Relaxed structures from a DFT study of a free-standing (011) film of 16 cation layers cut from polar orthorhombic (Pca21) HfO2; polar axis c, bare, faces named by its polarization as cut

They can include metastable forms, forms that only their symmetry keeps from distorting, and reference structures, such as a clean host or a free molecule. Many lattices were held, and may come from another functional. Learned potentials proposed many of the starting structures, and made any amorphous part.

A film (32 Hf and 64 O atoms), relaxed in r2SCAN+rVV10:
96
Lattice="5.2247 0 0 0 7.1084 0 0 0 41.7" pbc="T T F"
O 3.889 1.527 6.999
O 3.889 5.081 6.999
O 1.459 1.527 7.064
O 1.459 5.081 7.064
Hf 2.746 3.304 7.398
Hf 2.746 6.858 7.398
Hf 0.071 1.527 8.529
Hf 0.071 5.081 8.529
O 4.174 3.304 8.806
O 4.174 6.858 8.806
O 1.458 3.303 8.947
O 1.458 6.857 8.947
O 0.395 1.526 10.668
O 0.395 5.081 10.668
O 2.91 1.526 10.803
O 2.91 5.08 10.803
Hf 1.875 3.303 11.02
Hf 1.875 6.858 11.02
Hf 4.38 1.526 12.302
Hf 4.38 5.08 12.302
O 3.334 3.303 12.526
O 3.334 6.857 12.526
O 0.625 3.303 12.617
O 0.625 6.857 12.617
O 4.86 1.526 14.37
O 4.86 5.08 14.37
O 2.163 1.525 14.475
O 2.163 5.08 14.475
Hf 1.131 3.302 14.67
Hf 1.131 6.857 14.67
Hf 3.63 1.525 16.004
Hf 3.63 5.079 16.004
O 2.593 3.302 16.202
O 2.593 6.857 16.202
O 5.122 3.302 16.292
O 5.122 6.856 16.292
O 1.463 1.524 18.147
O 4.155 1.525 18.052
O 1.463 5.078 18.147
O 4.155 5.079 18.052
Hf 0.43 3.301 18.335
Hf 0.43 6.856 18.335
Hf 2.929 1.524 19.685
Hf 2.929 5.078 19.685
O 1.894 3.301 19.874
O 1.894 6.855 19.874
O 4.427 3.301 19.967
O 4.427 6.855 19.967
O 3.46 1.524 21.729
O 3.46 5.078 21.729
O 0.768 1.523 21.82
O 0.768 5.077 21.82
Hf 4.957 3.3 22.011
Hf 4.957 6.855 22.011
Hf 2.23 1.523 23.358
Hf 2.23 5.077 23.358
O 1.196 3.3 23.548
O 1.196 6.855 23.548
O 3.728 3.3 23.644
O 3.728 6.854 23.644
O 2.752 1.523 25.405
O 2.752 5.077 25.405
O 0.056 1.522 25.496
O 0.056 5.076 25.496
Hf 4.243 3.299 25.695
Hf 4.243 6.853 25.695
Hf 1.518 1.522 27.027
Hf 1.518 5.076 27.027
O 0.484 3.299 27.222
O 0.484 6.853 27.222
O 3.011 3.299 27.328
O 3.011 6.853 27.328
O 2.017 1.522 29.082
O 2.017 5.077 29.082
O 4.532 1.522 29.173
O 4.532 5.076 29.173
Hf 3.487 3.299 29.398
Hf 3.487 6.853 29.398
Hf 0.767 1.521 30.679
Hf 0.767 5.076 30.679
O 4.956 3.299 30.896
O 4.956 6.853 30.896
O 2.247 3.299 31.031
O 2.247 6.853 31.031
O 1.184 1.522 32.753
O 1.184 5.076 32.753
O 3.693 1.522 32.894
O 3.693 5.076 32.894
Hf 2.572 3.299 33.17
Hf 2.572 6.853 33.17
Hf 5.122 1.522 34.302
Hf 5.122 5.076 34.302
O 1.185 3.299 34.636
O 1.185 6.853 34.636
O 3.979 3.299 34.701
O 3.979 6.853 34.701
